Relaxed structures: Pnnm FeSe2(101) on C2/m Ga2O3(100)

1 cell of FeSe2(101) on 2 of Ga2O3(100), with [010] along [001]; the film is strained by +2.0% and +1.1% in the plane and −0.5% along its normal. The learned potential PET-MAD placed the film on the substrate, for up to three pairs of terminations. DFT then relaxed up to 6 Å on each side of the interface, with the rest of the substrate held and the rest of the film rigid, and the same atoms of each slab alone.

The interface (16 Fe, 32 Ga, 48 O and 32 Se atoms), relaxed in r2SCAN+rVV10:
128
Lattice="0 5.807 0 -6.0793 0 0 0 0 60.48" pbc="T T F"
O -4.562 1.219 7.508
O -1.522 1.219 7.508
O -4.56 4.522 7.527
O -1.52 4.522 7.527
Ga -3.042 5.777 7.785
Ga -0.002 5.777 7.785
Ga -4.56 2.866 8.386
Ga -1.52 2.866 8.386
O -3.04 2.854 9.448
O 0 2.854 9.448
O -3.04 5.8 9.676
O 0 5.8 9.676
Ga -4.559 5.769 10.691
Ga -1.52 5.769 10.691
Ga -3.042 2.958 11.397
Ga -0.002 2.958 11.397
O -4.561 4.153 11.532
O -1.522 4.153 11.532
O -4.561 1.573 11.601
O -1.521 1.573 11.601
O -3.04 2.749 13.42
O 0 2.749 13.42
O -3.04 0.141 13.508
O 0 0.141 13.508
Ga -4.559 1.353 13.588
Ga -1.52 1.353 13.588
Ga -3.04 4.341 14.396
Ga 0 4.341 14.396
O -4.559 4.299 15.435
O -1.52 4.299 15.435
O -4.559 1.485 15.518
O -1.52 1.485 15.518
Ga -3.04 1.442 16.557
Ga 0 1.442 16.557
Ga -4.559 4.431 17.365
Ga -1.52 4.431 17.365
O -3.04 5.643 17.445
O 0 5.643 17.445
O -3.04 3.035 17.533
O 0 3.035 17.533
O -4.559 1.599 19.45
O -1.52 1.599 19.45
O -4.559 4.206 19.362
O -1.52 4.206 19.362
Ga -3.04 2.811 19.53
Ga 0 2.811 19.53
Ga -4.559 5.799 20.337
Ga -1.52 5.799 20.337
O -3.04 5.756 21.376
O 0 5.756 21.376
O -3.04 2.943 21.46
O 0 2.943 21.46
Ga -4.559 2.9 22.499
Ga -1.52 2.9 22.499
Ga -3.04 0.081 23.306
Ga 0 0.081 23.306
O -4.559 1.293 23.386
O -1.52 1.293 23.386
O -4.559 4.492 23.474
O -1.52 4.492 23.474
O -3.033 5.669 25.296
O 0 5.669 25.295
O -6.078 3.084 25.376
O -3.03 3.084 25.382
Ga -4.555 4.28 25.48
Ga -1.514 4.287 25.483
Ga -3.02 1.468 26.225
Ga -0.006 1.469 26.221
O -4.554 1.427 27.219
O -1.51 1.423 27.264
O -4.554 4.401 27.42
O -1.507 4.406 27.433
Ga -6.065 4.386 28.483
Ga -3.035 4.387 28.47
Ga -4.547 1.468 29.097
Ga -1.512 1.462 29.184
O -6.064 2.725 29.316
O -3.037 2.727 29.309
O -6.043 0.198 29.422
O -3.044 0.198 29.401
Se -1.407 1.802 32.027
Se -4.442 3.147 32.036
Fe -5.362 1.089 32.685
Fe -2.329 3.845 32.699
Se -3.127 0.242 33.066
Se -0.087 4.691 33.061
Se -5.402 1.79 34.811
Se -2.365 3.154 34.821
Fe -3.239 1.022 35.379
Fe -0.204 3.92 35.379
Se -1.03 0.257 35.97
Se -4.073 4.688 35.972
Se -3.262 1.774 37.62
Se -0.225 3.167 37.616
Fe -1.056 1.018 38.217
Fe -4.1 3.922 38.216
Se -4.932 0.261 38.815
Se -1.893 4.674 38.813
Se -1.078 1.774 40.465
Se -4.12 3.167 40.461
Fe -4.951 1.018 41.062
Fe -1.916 3.922 41.061
Se -2.748 0.261 41.66
Se -5.789 4.674 41.658
Se -4.974 1.774 43.309
Se -1.937 3.167 43.306
Fe -2.768 1.018 43.907
Fe -5.812 3.922 43.905
Se -0.565 0.261 44.505
Se -3.605 4.674 44.502
Se -2.79 1.774 46.154
Se -5.832 3.167 46.151
Fe -0.584 1.018 46.752
Fe -3.628 3.922 46.75
Se -4.46 0.261 47.349
Se -1.421 4.674 47.347
Se -0.604 1.78 48.992
Se -3.645 3.155 48.99
Fe -4.48 1.016 49.594
Fe -1.443 3.917 49.593
Se -2.3 0.249 50.136
Se -5.34 4.685 50.136
Se -4.619 1.785 51.905
Se -1.577 3.146 51.901
Fe -2.371 0.927 52.262
Fe -5.411 4.008 52.262
Se -0.22 0.243 52.964
Se -3.256 4.687 52.963

The strained slab of Pnnm FeSe2(101) alone (16 Fe and 32 Se atoms), relaxed in r2SCAN+rVV10:
48
Lattice="0 5.807 0 -6.0793 0 0 0 0 34.56" pbc="T T F"
Se -1.345 1.817 6.806
Se -4.384 3.144 6.806
Fe -5.313 1.113 7.496
Fe -2.274 3.848 7.496
Se -3.072 0.254 7.853
Se -0.032 4.708 7.853
Se -5.363 1.801 9.615
Se -2.324 3.161 9.614
Fe -3.201 1.033 10.176
Fe -0.163 3.929 10.175
Se -0.993 0.265 10.768
Se -4.033 4.697 10.767
Se -3.222 1.784 12.416
Se -0.185 3.177 12.413
Fe -1.016 1.028 13.013
Fe -4.061 3.932 13.012
Se -4.893 0.271 13.611
Se -1.853 4.684 13.609
Se -1.038 1.784 15.261
Se -4.081 3.177 15.257
Fe -4.912 1.028 15.858
Fe -1.877 3.932 15.857
Se -2.709 0.271 16.456
Se -5.749 4.684 16.454
Se -4.934 1.784 18.105
Se -1.897 3.177 18.102
Fe -2.728 1.028 18.703
Fe -5.772 3.932 18.701
Se -0.525 0.271 19.301
Se -3.565 4.684 19.298
Se -5.793 3.177 20.947
Se -2.75 1.784 20.95
Fe -0.544 1.028 21.548
Fe -3.589 3.932 21.546
Se -4.421 0.271 22.145
Se -1.381 4.684 22.143
Se -0.565 1.79 23.788
Se -3.605 3.164 23.786
Fe -4.44 1.026 24.39
Fe -1.403 3.927 24.389
Se -2.261 0.259 24.932
Se -5.3 4.695 24.932
Se -4.579 1.795 26.701
Se -1.537 3.156 26.697
Fe -2.332 0.936 27.058
Fe -5.371 4.018 27.058
Se -0.18 0.252 27.76
Se -3.216 4.697 27.759
